Relaxed structures from a DFT study of the ligand transfer F* + Hacac → acac* + HF, which hands acac to a top Zn atom (originally bonded to 4 F and 1 O) on fluorinated wurtzite ZnO(10-10), with 11.9 F per nm²

They can include metastable forms and reference structures, such as a clean host or a free molecule. Learned potentials proposed many of the starting structures, and made any amorphous part.

A slab (C5F32H8O50Zn64), relaxed in r2SCAN+rVV10 with the first 72 atoms held:
159
Lattice="12.232 0 0 -5.4269 10.9622 0 0 0 30" pbc="T T F"
F 7.604 2.604 6
F 3.189 5.344 6
F -1.225 8.085 6
F 6.592 10.825 6
F 5.708 0.108 6.566
F 1.293 2.848 6.566
F 9.11 5.589 6.566
F 4.696 8.329 6.566
Zn 0.763 1.065 7.164
Zn 8.58 3.806 7.164
Zn 4.166 6.546 7.164
Zn -0.249 9.287 7.164
Zn 6.806 1.475 7.353
Zn 2.391 4.216 7.353
Zn -2.023 6.957 7.353
Zn 5.794 9.697 7.353
O 2.419 0.333 7.753
O 10.237 3.073 7.753
O 5.822 5.814 7.753
O 1.407 8.554 7.753
F 8.484 0.379 7.923
F 4.069 3.119 7.923
F -0.345 5.86 7.923
F 7.472 8.6 7.923
O 11.643 0.29 8.563
Zn 10.093 1.431 8.645
O 7.228 3.031 8.563
Zn 5.678 4.171 8.645
O 2.813 5.771 8.563
Zn 1.264 6.912 8.645
O -1.601 8.512 8.563
Zn -3.151 9.652 8.645
Zn 3.641 1.34 8.679
Zn -0.774 4.081 8.679
Zn 7.043 6.822 8.679
Zn 2.629 9.562 8.679
F 5.519 0.695 8.988
F 1.105 3.436 8.988
F 8.922 6.176 8.988
F 4.507 8.917 8.988
Zn 12.2 0.006 10.413
Zn 7.785 2.747 10.413
Zn 3.371 5.487 10.413
Zn -1.044 8.228 10.413
O 9.46 1.704 10.505
O 5.045 4.444 10.505
O 0.63 7.185 10.505
O -3.784 9.925 10.505
O 3.331 1.725 10.573
O -1.083 4.466 10.573
O 6.734 7.206 10.573
O 2.319 9.947 10.573
Zn 6.114 0.017 10.766
Zn 1.699 2.757 10.766
Zn -2.716 5.498 10.766
Zn 5.102 8.238 10.766
Zn 9.171 0.023 11.44
Zn 10.832 2.724 11.447
Zn 4.756 2.763 11.44
Zn 0.342 5.504 11.44
Zn 6.417 5.465 11.447
Zn -4.073 8.244 11.44
Zn 2.002 8.205 11.447
Zn -2.412 10.946 11.447
O 0.27 1.677 11.48
O 6.446 1.766 11.519
O 8.087 4.417 11.48
O 2.031 4.507 11.519
O -2.384 7.247 11.519
O 3.673 7.158 11.48
O -0.742 9.898 11.48
O 5.433 9.988 11.519
O 2.48 0.297 13.338
O 8.658 0.386 13.307
Zn 0.803 1.341 13.349
O 4.241 3.131 13.311
Zn 8.615 4.052 13.339
O 5.883 5.768 13.345
O -0.146 5.87 13.324
Zn 4.19 6.789 13.345
O 7.662 8.603 13.309
Zn -0.192 9.553 13.34
Zn 6.982 1.408 13.373
O 10.312 3.04 13.351
Zn 2.556 4.152 13.385
Zn -1.822 6.895 13.368
O 1.478 8.501 13.352
Zn 5.989 9.622 13.36
Zn 7.335 6.843 14.036
Zn 2.907 9.594 14.043
Zn 3.905 1.382 14.063
Zn -0.508 4.137 14.1
O 5.549 0.346 14.21
O 1.126 3.082 14.235
O 8.97 5.808 14.161
O 4.546 8.558 14.181
O 11.662 0.338 14.299
O 7.269 3.063 14.34
O -1.533 8.559 14.323
Zn 9.99 1.37 14.408
Zn 5.589 4.098 14.423
O 2.841 5.815 14.351
Zn -3.215 9.575 14.403
Zn 1.16 6.848 14.481
F 6.744 7.493 15.828
F 2.306 10.252 15.837
F 3.31 2.013 15.856
F -1.077 4.834 15.888
Zn 4.867 8.157 16.05
Zn 0.063 0.033 16.123
Zn 1.418 2.729 16.142
Zn 9.276 5.46 16.063
Zn 0.422 10.93 16.101
Zn 7.931 2.787 16.191
Zn 3.458 5.497 16.209
Zn -0.921 8.282 16.198
O -3.807 9.887 16.231
O 9.462 1.619 16.277
O 5.029 4.368 16.274
O 0.636 7.164 16.349
F -2.674 7.324 16.623
F 6.317 1.723 16.902
F 1.834 4.493 16.876
F 5.272 9.929 16.854
O 8.045 4.471 16.994
O -0.829 9.965 17.036
O 0.312 1.609 17.092
O 3.741 7.143 17.067
Zn 9.017 0.038 17.444
Zn 7.996 8.34 17.438
Zn 4.644 2.832 17.484
Zn 6.398 5.188 17.614
Zn 2.071 7.856 17.631
Zn -2.5 10.731 17.569
Zn 10.858 2.283 17.668
Zn 0.13 5.651 17.695
F 3.556 1.479 18.296
F -0.761 3.985 18.295
F 6.957 6.951 18.284
F 2.499 9.648 18.274
F 9.86 1.094 18.831
F 5.482 3.972 18.832
O -1.43 6.424 18.789
F -3.398 9.473 18.785
F 1.439 6.511 18.871
H -0.512 8.895 19.032
H -2.514 5.146 19.182
O 8.939 4.9 19.744
C -1.636 7.23 19.755
C -0.716 8.38 19.975
H 0.235 7.989 20.348
C 8.715 5.89 20.578
C -2.726 7.019 20.628
H -1.125 9.091 20.689
H 6.671 5.443 20.854
H -2.957 7.775 21.363
C 7.551 5.661 21.465
H 7.731 4.777 22.08
H 7.355 6.519 22.102

A slab (C5F32H8O50Zn64), relaxed in r2SCAN+rVV10 with the first 72 atoms held:
159
Lattice="12.232 0 0 -5.4269 10.9622 0 0 0 30" pbc="T T F"
F 7.604 2.604 6
F 3.189 5.344 6
F -1.225 8.085 6
F 6.592 10.825 6
F 5.708 0.108 6.566
F 1.293 2.848 6.566
F 9.11 5.589 6.566
F 4.696 8.329 6.566
Zn 0.763 1.065 7.164
Zn 8.58 3.806 7.164
Zn 4.166 6.546 7.164
Zn -0.249 9.287 7.164
Zn 6.806 1.475 7.353
Zn 2.391 4.216 7.353
Zn -2.023 6.957 7.353
Zn 5.794 9.697 7.353
O 2.419 0.333 7.753
O 10.237 3.073 7.753
O 5.822 5.814 7.753
O 1.407 8.554 7.753
F 8.484 0.379 7.923
F 4.069 3.119 7.923
F -0.345 5.86 7.923
F 7.472 8.6 7.923
O 11.643 0.29 8.563
Zn 10.093 1.431 8.645
O 7.228 3.031 8.563
Zn 5.678 4.171 8.645
O 2.813 5.771 8.563
Zn 1.264 6.912 8.645
O -1.601 8.512 8.563
Zn -3.151 9.652 8.645
Zn 3.641 1.34 8.679
Zn -0.774 4.081 8.679
Zn 7.043 6.822 8.679
Zn 2.629 9.562 8.679
F 5.519 0.695 8.988
F 1.105 3.436 8.988
F 8.922 6.176 8.988
F 4.507 8.917 8.988
Zn 12.2 0.006 10.413
Zn 7.785 2.747 10.413
Zn 3.371 5.487 10.413
Zn -1.044 8.228 10.413
O 9.46 1.704 10.505
O 5.045 4.444 10.505
O 0.63 7.185 10.505
O -3.784 9.925 10.505
O 3.331 1.725 10.573
O -1.083 4.466 10.573
O 6.734 7.206 10.573
O 2.319 9.947 10.573
Zn 6.114 0.017 10.766
Zn 1.699 2.757 10.766
Zn -2.716 5.498 10.766
Zn 5.102 8.238 10.766
Zn 9.171 0.023 11.44
Zn 10.832 2.724 11.447
Zn 4.756 2.763 11.44
Zn 0.342 5.504 11.44
Zn 6.417 5.465 11.447
Zn -4.073 8.244 11.44
Zn 2.002 8.205 11.447
Zn -2.412 10.946 11.447
O 0.27 1.677 11.48
O 6.446 1.766 11.519
O 8.087 4.417 11.48
O 2.031 4.507 11.519
O -2.384 7.247 11.519
O 3.673 7.158 11.48
O -0.742 9.898 11.48
O 5.433 9.988 11.519
O 2.485 0.313 13.339
O 8.619 0.336 13.286
Zn 0.802 1.344 13.346
O 4.246 3.139 13.312
O -0.175 5.846 13.313
O 5.888 5.792 13.343
O 1.458 8.499 13.312
O 7.652 8.609 13.308
Zn -0.201 9.555 13.346
Zn 6.993 1.426 13.385
O 10.295 3.015 13.356
Zn 8.613 4.066 13.352
Zn 2.572 4.163 13.376
Zn 4.206 6.829 13.35
Zn -1.832 6.898 13.374
Zn 5.978 9.637 13.373
Zn 3.933 1.381 14.048
Zn 7.344 6.848 14.048
Zn -0.531 4.118 14.101
Zn 2.866 9.586 14.098
O 5.564 0.341 14.221
O 1.131 3.095 14.228
O 8.982 5.814 14.222
O 4.543 8.585 14.221
O 11.682 0.349 14.34
O 7.256 3.093 14.337
O 2.848 5.83 14.334
O -1.561 8.565 14.333
Zn 9.965 1.324 14.386
Zn 5.589 4.12 14.422
Zn 1.159 6.856 14.397
Zn -3.237 9.597 14.397
F 3.349 2.031 15.845
F 6.745 7.51 15.835
F -1.048 4.765 15.922
F 2.042 9.752 15.895
O 9.12 1.321 16.091
Zn 1.463 2.744 16.097
Zn 9.309 5.426 16.12
Zn 4.878 8.22 16.104
Zn 0.429 10.94 16.119
Zn 0.074 0.095 16.177
Zn 7.936 2.766 16.214
Zn 3.49 5.603 16.187
O 0.616 7.172 16.235
Zn -0.932 8.319 16.196
O -3.801 9.889 16.237
O 5.021 4.434 16.27
F 6.229 1.75 16.893
F 1.93 4.49 16.923
F -2.538 7.224 16.891
O 8.046 4.441 17.024
F 5.397 9.929 16.986
O 3.66 7.243 17.069
O -0.824 9.971 17.079
O 0.437 1.649 17.166
Zn 4.604 2.868 17.448
Zn 8.025 8.334 17.425
Zn 0.321 5.706 17.493
Zn 2.02 8.113 17.529
Zn 9.193 0.166 17.557
Zn 6.401 5.195 17.602
Zn -2.489 10.734 17.59
F 3.507 1.522 18.305
F 6.972 6.952 18.267
F 2.686 9.803 18.359
F -0.567 4.342 18.471
Zn -0.585 2.394 18.57
F 5.498 3.945 18.813
F 1.094 6.941 18.793
F -3.479 9.529 18.804
F 10.1 1.297 18.865
H -4.987 10.438 20.133
O 0.558 2.383 20.178
H 1.811 3.403 20.221
O 2.76 3.573 20.484
H 5.205 2.798 20.747
C 1.023 1.375 20.823
H 11.36 0.401 20.892
C 0.186 0.153 20.957
C 3.158 2.508 21.135
C 2.32 1.428 21.358
C 4.561 2.566 21.598
H 2.701 0.576 21.9
H -5.023 10.584 21.882
H 4.868 1.636 22.069
H 4.673 3.393 22.304

A slab (C5F32H8O50Zn64), relaxed in r2SCAN+rVV10 with the first 72 atoms held:
159
Lattice="12.232 0 0 -5.4269 10.9622 0 0 0 30" pbc="T T F"
F 7.604 2.604 6
F 3.189 5.344 6
F -1.225 8.085 6
F 6.592 10.825 6
F 5.708 0.108 6.566
F 1.293 2.848 6.566
F 9.11 5.589 6.566
F 4.696 8.329 6.566
Zn 0.763 1.065 7.164
Zn 8.58 3.806 7.164
Zn 4.166 6.546 7.164
Zn -0.249 9.287 7.164
Zn 6.806 1.475 7.353
Zn 2.391 4.216 7.353
Zn -2.023 6.957 7.353
Zn 5.794 9.697 7.353
O 2.419 0.333 7.753
O 10.237 3.073 7.753
O 5.822 5.814 7.753
O 1.407 8.554 7.753
F 8.484 0.379 7.923
F 4.069 3.119 7.923
F -0.345 5.86 7.923
F 7.472 8.6 7.923
O 11.643 0.29 8.563
Zn 10.093 1.431 8.645
O 7.228 3.031 8.563
Zn 5.678 4.171 8.645
O 2.813 5.771 8.563
Zn 1.264 6.912 8.645
O -1.601 8.512 8.563
Zn -3.151 9.652 8.645
Zn 3.641 1.34 8.679
Zn -0.774 4.081 8.679
Zn 7.043 6.822 8.679
Zn 2.629 9.562 8.679
F 5.519 0.695 8.988
F 1.105 3.436 8.988
F 8.922 6.176 8.988
F 4.507 8.917 8.988
Zn 12.2 0.006 10.413
Zn 7.785 2.747 10.413
Zn 3.371 5.487 10.413
Zn -1.044 8.228 10.413
O 9.46 1.704 10.505
O 5.045 4.444 10.505
O 0.63 7.185 10.505
O -3.784 9.925 10.505
O 3.331 1.725 10.573
O -1.083 4.466 10.573
O 6.734 7.206 10.573
O 2.319 9.947 10.573
Zn 6.114 0.017 10.766
Zn 1.699 2.757 10.766
Zn -2.716 5.498 10.766
Zn 5.102 8.238 10.766
Zn 9.171 0.023 11.44
Zn 10.832 2.724 11.447
Zn 4.756 2.763 11.44
Zn 0.342 5.504 11.44
Zn 6.417 5.465 11.447
Zn -4.073 8.244 11.44
Zn 2.002 8.205 11.447
Zn -2.412 10.946 11.447
O 0.27 1.677 11.48
O 6.446 1.766 11.519
O 8.087 4.417 11.48
O 2.031 4.507 11.519
O -2.384 7.247 11.519
O 3.673 7.158 11.48
O -0.742 9.898 11.48
O 5.433 9.988 11.519
O 2.494 0.299 13.347
O 8.656 0.389 13.311
Zn 0.799 1.308 13.337
O 10.295 3.031 13.342
O 4.266 3.125 13.328
Zn 8.603 4.055 13.345
O -0.156 5.863 13.308
Zn 4.22 6.808 13.342
O 1.472 8.52 13.339
O 7.647 8.612 13.306
Zn -0.205 9.566 13.349
Zn 6.973 1.413 13.383
Zn 2.587 4.144 13.368
O 5.892 5.758 13.355
Zn -1.825 6.888 13.359
Zn 5.969 9.633 13.375
Zn -0.489 4.106 14.034
Zn 7.318 6.858 14.04
Zn 3.907 1.391 14.105
Zn 2.899 9.601 14.065
O 5.546 0.343 14.237
O 1.142 3.064 14.17
O 8.96 5.825 14.177
O 4.541 8.564 14.211
O 11.684 0.328 14.346
O 7.256 3.077 14.349
O 2.881 5.805 14.322
O -1.577 8.562 14.302
Zn 10 1.361 14.417
Zn 1.206 6.832 14.396
Zn -3.249 9.593 14.406
Zn 5.572 4.105 14.485
F -1.08 4.746 15.83
F 6.733 7.523 15.835
F 3.304 2.048 15.893
F 2.314 10.241 15.859
Zn 9.282 5.441 16.047
Zn 5.851 0.001 16.145
Zn 1.433 2.702 16.066
Zn 4.845 8.176 16.103
Zn -0.925 8.259 16.122
Zn 0.101 0.053 16.197
Zn 7.879 2.768 16.204
Zn 3.485 5.52 16.198
O 0.622 7.138 16.224
O 9.448 1.634 16.269
O -3.776 9.866 16.271
O 5.052 4.411 16.358
F 1.742 4.553 16.659
F 6.278 1.756 16.884
F -2.532 7.206 16.857
F 5.302 9.939 16.897
O 3.593 7.202 17.024
O 0.228 1.719 17.051
O 8.168 4.412 17.063
O -0.697 9.844 17.078
Zn 0.175 5.608 17.43
Zn 9.057 0.084 17.479
Zn 8.029 8.294 17.451
Zn 10.785 2.464 17.607
Zn 6.507 5.136 17.637
Zn 1.942 7.966 17.588
Zn -2.37 10.554 17.635
Zn 4.556 2.928 17.715
F 3.755 1.259 18.305
F -0.822 4.199 18.285
F 6.959 6.928 18.268
F 2.545 9.692 18.303
F 9.899 1.215 18.818
O 3.198 4.03 18.85
F 0.929 6.794 18.789
F -3.384 9.397 18.825
F 5.86 3.82 18.882
H 1.32 2.166 18.984
H 3.772 5.535 19.27
C 2.402 3.805 19.827
O 3.709 6.323 19.875
C 1.71 2.492 19.952
H 2.435 1.739 20.27
H 0.901 2.54 20.677
C 2.171 4.799 20.8
C 2.806 6.023 20.777
H 2.104 7.958 21.186
H 1.442 4.611 21.573
C 2.531 7.115 21.737
H 3.466 7.462 22.18
H 1.839 6.805 22.513

A slab (C5F31H7O50Zn64), relaxed in r2SCAN+rVV10 with the first 72 atoms held:
157
Lattice="12.232 0 0 -5.4269 10.9622 0 0 0 30" pbc="T T F"
F 7.604 2.604 6
F 3.189 5.344 6
F -1.225 8.085 6
F 6.592 10.825 6
F 5.708 0.108 6.566
F 1.293 2.848 6.566
F 9.11 5.589 6.566
F 4.696 8.329 6.566
Zn 0.763 1.065 7.164
Zn 8.58 3.806 7.164
Zn 4.166 6.546 7.164
Zn -0.249 9.287 7.164
Zn 6.806 1.475 7.353
Zn 2.391 4.216 7.353
Zn -2.023 6.957 7.353
Zn 5.794 9.697 7.353
O 2.419 0.333 7.753
O 10.237 3.073 7.753
O 5.822 5.814 7.753
O 1.407 8.554 7.753
F 8.484 0.379 7.923
F 4.069 3.119 7.923
F -0.345 5.86 7.923
F 7.472 8.6 7.923
O 11.643 0.29 8.563
Zn 10.093 1.431 8.645
O 7.228 3.031 8.563
Zn 5.678 4.171 8.645
O 2.813 5.771 8.563
Zn 1.264 6.912 8.645
O -1.601 8.512 8.563
Zn -3.151 9.652 8.645
Zn 3.641 1.34 8.679
Zn -0.774 4.081 8.679
Zn 7.043 6.822 8.679
Zn 2.629 9.562 8.679
F 5.519 0.695 8.988
F 1.105 3.436 8.988
F 8.922 6.176 8.988
F 4.507 8.917 8.988
Zn 12.2 0.006 10.413
Zn 7.785 2.747 10.413
Zn 3.371 5.487 10.413
Zn -1.044 8.228 10.413
O 9.46 1.704 10.505
O 5.045 4.444 10.505
O 0.63 7.185 10.505
O -3.784 9.925 10.505
O 3.331 1.725 10.573
O -1.083 4.466 10.573
O 6.734 7.206 10.573
O 2.319 9.947 10.573
Zn 6.114 0.017 10.766
Zn 1.699 2.757 10.766
Zn -2.716 5.498 10.766
Zn 5.102 8.238 10.766
Zn 9.171 0.023 11.44
Zn 10.832 2.724 11.447
Zn 4.756 2.763 11.44
Zn 0.342 5.504 11.44
Zn 6.417 5.465 11.447
Zn -4.073 8.244 11.44
Zn 2.002 8.205 11.447
Zn -2.412 10.946 11.447
O 0.27 1.677 11.48
O 6.446 1.766 11.519
O 8.087 4.417 11.48
O 2.031 4.507 11.519
O -2.384 7.247 11.519
O 3.673 7.158 11.48
O -0.742 9.898 11.48
O 5.433 9.988 11.519
O 2.466 0.301 13.335
O 8.651 0.352 13.311
Zn 0.78 1.339 13.35
O 4.27 3.141 13.329
O -0.169 5.869 13.304
Zn 4.254 6.807 13.333
O 1.44 8.549 13.304
O 7.654 8.549 13.332
Zn -0.241 9.57 13.348
Zn 6.969 1.365 13.358
O 10.311 3.024 13.356
Zn 8.614 4.074 13.354
Zn 2.603 4.16 13.37
O 5.923 5.782 13.367
Zn -1.833 6.916 13.367
Zn 5.999 9.611 13.374
Zn 2.893 9.575 14.046
Zn 3.891 1.405 14.054
Zn -0.516 4.134 14.069
O 5.522 0.341 14.237
O 7.255 3.021 14.24
O 1.142 3.102 14.196
O 9.073 5.792 14.225
Zn 7.389 6.772 14.173
O 4.539 8.568 14.204
O 11.669 0.33 14.348
O 2.84 5.859 14.286
Zn 1.172 6.879 14.329
O -1.596 8.587 14.344
Zn 9.968 1.354 14.414
Zn -3.292 9.608 14.413
Zn 5.652 4.132 14.503
F 3.207 1.841 15.885
F -0.953 4.773 15.942
F 6.744 7.703 15.852
F 2.198 9.987 15.884
Zn 5.838 0.002 16.114
Zn 1.414 2.737 16.081
Zn 3.407 5.644 16.148
Zn 4.841 8.252 16.099
Zn 0.067 0.121 16.215
O 9.278 1.64 16.217
Zn 7.864 2.942 16.15
O 7.448 4.816 16.226
Zn 9.269 5.377 16.192
O 0.663 7.236 16.18
Zn -0.957 8.311 16.165
O 4.772 4.33 16.258
O -3.794 9.946 16.292
F 6.267 1.78 16.878
F 1.874 4.5 16.876
F -2.523 7.193 16.913
F 5.253 10.022 16.906
O 0.123 1.823 17.033
O 3.602 7.278 17.064
O -0.708 9.905 17.143
Zn 0.321 5.714 17.349
Zn 1.969 8.212 17.45
Zn 9.034 0.201 17.495
Zn 4.561 2.831 17.477
Zn 6.196 5.276 17.545
Zn 8.029 8.325 17.453
Zn 10.732 2.575 17.601
Zn -2.406 10.663 17.611
F 9.478 4.017 17.695
F 3.572 1.443 18.345
F 6.916 6.958 18.271
F 2.525 9.862 18.362
O -0.355 4.53 18.725
F 9.929 1.27 18.839
F 5.487 3.982 18.789
O 0.913 7.071 18.775
F -3.303 9.386 18.812
H -0.093 9.321 19.746
C 0.212 7.243 19.85
C -0.78 4.942 19.865
H 9.684 3.825 20.158
C -0.573 6.229 20.392
C 0.286 8.592 20.471
H -1.084 2.978 20.619
C -1.577 3.952 20.646
H 1.329 8.857 20.658
H -1.072 6.451 21.324
H -0.291 8.661 21.389
H -1.734 4.262 21.676
